Relaxed structures: Ia-3d Gd3Ga5O12(110) on F-43m InP(110)

1 cell of Gd3Ga5O12(110) on 4 of InP(110), with [1-1-1] along [1-1-1]; the film is strained by −4.5% and −4.5% in the plane and +3.7% along its normal. The learned potential PET-MAD placed the film on the substrate, for up to three pairs of terminations. DFT then relaxed up to 6 Å on each side of the interface, with the rest of the substrate held and the rest of the film rigid, and the same atoms of each slab alone.

The strained slab of Ia-3d Gd3Ga5O12(110) alone (50 Ga, 30 Gd and 120 O atoms), relaxed in r2SCAN+rVV10:
200
Lattice="8.3241 5.886 0 -8.3241 5.886 0 0 0 38.4" pbc="T T F"
O -1.394 6.888 7.479
Ga -2.38 5.564 8.213
Gd -2.692 8.519 8.277
O -3.837 6.676 8.373
O 2.376 6.08 8.5
O 0.052 4.597 8.599
O 2.025 1.634 8.822
O 0.456 9.31 8.821
Gd 0.393 6.794 8.978
Gd 2.099 3.978 9.147
Ga 0.442 1.134 9.341
Ga 2.163 9.571 9.269
O -1.044 2.06 9.435
O -2.57 4.302 9.386
O 3.586 8.541 9.367
O 5.038 5.746 9.686
O -4.216 8.758 9.846
Ga 3.462 6.72 9.923
Ga -4.872 6.874 10.045
O -1.464 8.129 10
Ga -0.856 3.864 10.109
O -5.671 5.092 10.288
Ga -0.584 9.767 10.427
O 0.037 11.551 10.45
O -0.499 5.712 10.902
O 1.617 7.378 10.904
O 0.872 3.461 10.989
O 2.91 5.074 10.991
Ga 4.466 4.153 11.176
O -3.454 6.271 11.248
Gd 6.399 6.797 11.207
Gd -3.898 3.89 11.251
O 6.246 4.454 11.435
Ga -1.758 6.9 11.379
O -1.769 3.273 11.775
O 4.295 7.503 11.763
O -5.706 7.196 11.882
O 0.099 9.463 12.114
Gd 1.267 5.425 12.441
Ga 1.453 8.303 12.449
Ga 1.327 2.476 12.451
Gd -7.002 5.433 12.533
O -0.012 1.335 12.892
O 2.702 9.524 12.876
O 4.336 3.372 12.982
O -1.75 7.528 13.091
Ga -1.788 3.911 13.504
O -3.444 4.643 13.54
Gd -3.925 6.939 13.498
Ga 4.4 6.935 13.507
O 6.069 6.241 13.557
Gd -1.847 9.833 13.614
O 1.658 3.576 13.856
O -0.495 5.149 13.916
O 3.117 5.705 13.918
O 0.965 7.28 13.856
O -5.647 5.733 14.455
O -0.052 11.01 14.457
Ga -0.769 1.014 14.688
Ga -4.932 3.956 14.685
Ga 3.392 3.955 14.687
Ga -0.769 6.899 14.686
O -1.486 2.79 14.919
O 4.11 8.066 14.916
O 5.126 4.338 15.518
O -2.504 6.518 15.518
O -4.655 8.091 15.455
O -1.045 8.649 15.454
O 0.705 1.679 15.808
Gd 0.254 3.957 15.821
Gd 2.367 6.901 15.82
O 1.918 9.177 15.806
Ga -5.949 6.87 15.856
Ga 0.246 9.872 15.858
O 2.389 4.588 16.292
O 0.236 6.269 16.291
O -4.185 4.282 16.509
O 6.806 6.573 16.512
Gd -2.849 2.485 16.942
Ga -2.857 5.442 16.946
Ga 5.476 5.415 16.946
Gd -2.849 8.372 16.942
O -1.535 4.275 17.381
O 4.156 6.585 17.382
O -5.933 6.251 17.598
O 0.233 10.491 17.6
Ga 2.375 3.986 18.037
Ga 0.25 6.873 18.037
Gd 0.257 1.019 18.07
O 0.701 3.294 18.083
O 1.922 7.566 18.081
Gd 2.369 9.839 18.07
O 3.675 2.769 18.436
O 5.811 4.328 18.372
O -3.188 6.53 18.373
O -1.052 8.088 18.437
O -1.5 2.188 18.973
O 4.122 8.67 18.974
Ga -0.77 3.958 19.203
Ga -4.931 6.901 19.203
Ga 3.392 6.9 19.203
Ga -0.769 9.843 19.203
O 2.661 5.131 19.434
O -0.039 5.727 19.432
O 1.647 1.385 20.032
O -5.215 5.146 19.97
O 7.836 5.712 19.97
O 0.975 9.472 20.034
Gd 4.418 3.962 20.336
O -2.241 4.625 20.323
O 4.864 6.236 20.323
Gd -1.794 6.897 20.336
Ga -3.913 3.93 20.369
Ga 6.537 6.929 20.369
O -3.93 7.548 20.807
O -1.771 9.194 20.807
O -0.007 3.64 21.025
O 2.63 7.217 21.026
Ga 1.314 2.471 21.459
Gd -7.013 5.428 21.464
Gd 1.31 5.429 21.465
Ga 1.31 8.386 21.46
O 2.642 3.631 21.894
O -0.02 7.226 21.897
O -1.773 1.645 22.115
O -3.925 3.326 22.116
Ga -3.915 6.929 22.549
Gd -1.794 3.958 22.585
O 4.866 4.622 22.599
O -2.243 6.235 22.599
Gd 4.417 6.899 22.586
Ga -1.788 9.811 22.55
O 0.966 1.394 22.888
O 1.658 9.462 22.889
O -0.495 11.035 22.949
O -5.207 5.705 22.95
O -0.052 5.124 23.49
O 2.677 5.733 23.488
Ga -0.769 1.013 23.719
Ga -4.932 3.955 23.72
Ga 3.392 3.956 23.718
Ga -0.769 6.9 23.721
O -4.214 8.066 23.949
O -1.486 8.676 23.952
O -1.045 2.763 24.487
O 3.669 8.091 24.488
O -3.198 4.338 24.551
O 5.82 6.518 24.551
Gd -5.967 6.9 24.848
Gd 0.298 9.85 24.834
O 1.917 3.276 24.857
Ga 0.245 3.977 24.878
Ga 2.392 6.85 24.918
O 0.722 7.57 24.852
O 0.237 0.365 25.33
O -5.902 4.606 25.314
O 4.123 4.266 25.523
O -1.512 6.612 25.531
Ga 5.443 5.433 25.928
Gd -2.851 8.388 25.865
Gd -2.882 2.49 25.975
Ga -2.801 5.409 25.956
O -4.109 6.623 26.324
O -1.533 10.154 26.325
O 0.167 4.617 26.575
O 2.4 6.217 26.656
Ga 0.297 0.959 27.108
O 1.988 1.628 27.114
Gd 2.267 3.896 27.131
Gd 0.225 6.906 27.055
O 0.738 9.235 27.121
Ga 2.428 9.935 27.086
O -1.081 2.131 27.384
O -2.57 4.3 27.352
O 5.103 6.381 27.437
O 3.643 8.634 27.471
O -4.165 8.709 27.959
Ga -4.694 6.844 28.137
O -1.437 8.166 28.078
Ga -0.805 9.955 28.083
Ga -0.892 3.876 28.238
Ga 3.377 6.914 28.285
O -5.434 5.194 28.397
O -0.119 11.614 28.477
O -0.671 5.703 28.835
O 0.9 3.61 28.934
O 1.58 7.157 29.006
Ga 4.633 4.109 29.126
O 3.111 5.058 29.145
Gd 6.405 6.998 29.278
Gd -4.006 3.846 29.542
O 6.254 4.561 29.591
O -3.448 6.474 29.585
Ga -1.728 7.059 29.553
O -1.829 3.259 29.791
O 4.378 7.476 29.763
Gd 1.042 5.311 30.081
Ga 1.135 8.383 30.355
O 2.394 9.475 30.748
O -0.358 7.451 30.851
